Relaxed point defects in ScCo4Si2 (P42/mnm)

Each is one defect in a periodic cell, named by the atoms that it adds and removes. Nearby atoms may have rearranged, and its site needn't be the most stable one. Unless it was free, the lattice is the bulk crystal's, which may come from another functional.

One interstitial H atom (Co32HSc8Si16, net moment 44 μB), relaxed in r2SCAN with the lattice free:
57
Lattice="-6.8186 -6.8186 0 -6.8505 6.8505 0 6.8345 -0.016 -7.5512" pbc="T T T"
Co -1.021 -4.07 -5.666
Co 1.048 -2.796 -5.666
Co 2.782 -1.072 -5.661
Co -4.049 -1.041 -5.666
Sc -6.83 0.001 -5.67
Co -2.776 1.028 -5.666
Co 4.058 1.003 -5.682
Si -4.892 1.938 -5.681
Si 1.97 1.95 -5.673
Co -1.051 2.761 -5.661
Co 1.023 4.037 -5.682
Si -1.949 4.881 -5.655
Si -1.935 -1.955 -5.649
Sc 0.006 -0.015 -5.636
Sc -3.398 -3.418 -3.776
Co -7.455 -2.404 -3.783
Co -0.62 -2.42 -3.778
Si -5.358 -1.484 -3.789
Si 1.477 -1.5 -3.773
Co -9.234 -0.624 -3.783
Co -2.4 -0.64 -3.778
Co 2.367 0.636 -3.784
Co -4.468 0.652 -3.777
Si -8.314 1.472 -3.789
Si -1.48 1.456 -3.773
Co 0.656 2.346 -3.784
Co -6.179 2.362 -3.777
Sc -3.414 3.417 -3.786
Si -4.876 -4.897 -1.88
Co -7.856 -4.054 -1.895
Co -5.786 -2.78 -1.895
Si -1.933 -1.953 -1.906
Si -8.769 -1.939 -1.912
Co -4.053 -1.056 -1.901
Co -10.884 -1.025 -1.895
Sc -6.829 0.001 -1.925
Sc 0.005 -0.015 -1.891
Co -9.611 1.044 -1.895
Co -2.777 1.019 -1.879
Si -4.865 1.966 -1.888
Co -7.886 2.777 -1.901
Co -5.811 4.053 -1.879
Co -6.187 -4.427 -0.005
Co -7.488 -2.354 -0.005
Si -5.339 -1.507 -0.005
Co -9.184 -0.658 -0.005
Co -2.367 -0.668 -0.005
Co -11.257 0.644 -0.005
Co -4.448 0.608 -0.005
H -6.077 0.753 -0.005
Si -8.338 1.491 -0.005
Si -1.46 1.465 -0.005
Co -6.223 2.382 -0.005
Sc -10.258 3.422 -0.005
Sc -3.42 3.41 -0.005
Co -7.499 4.464 -0.005
Si -5.365 5.371 -0.005
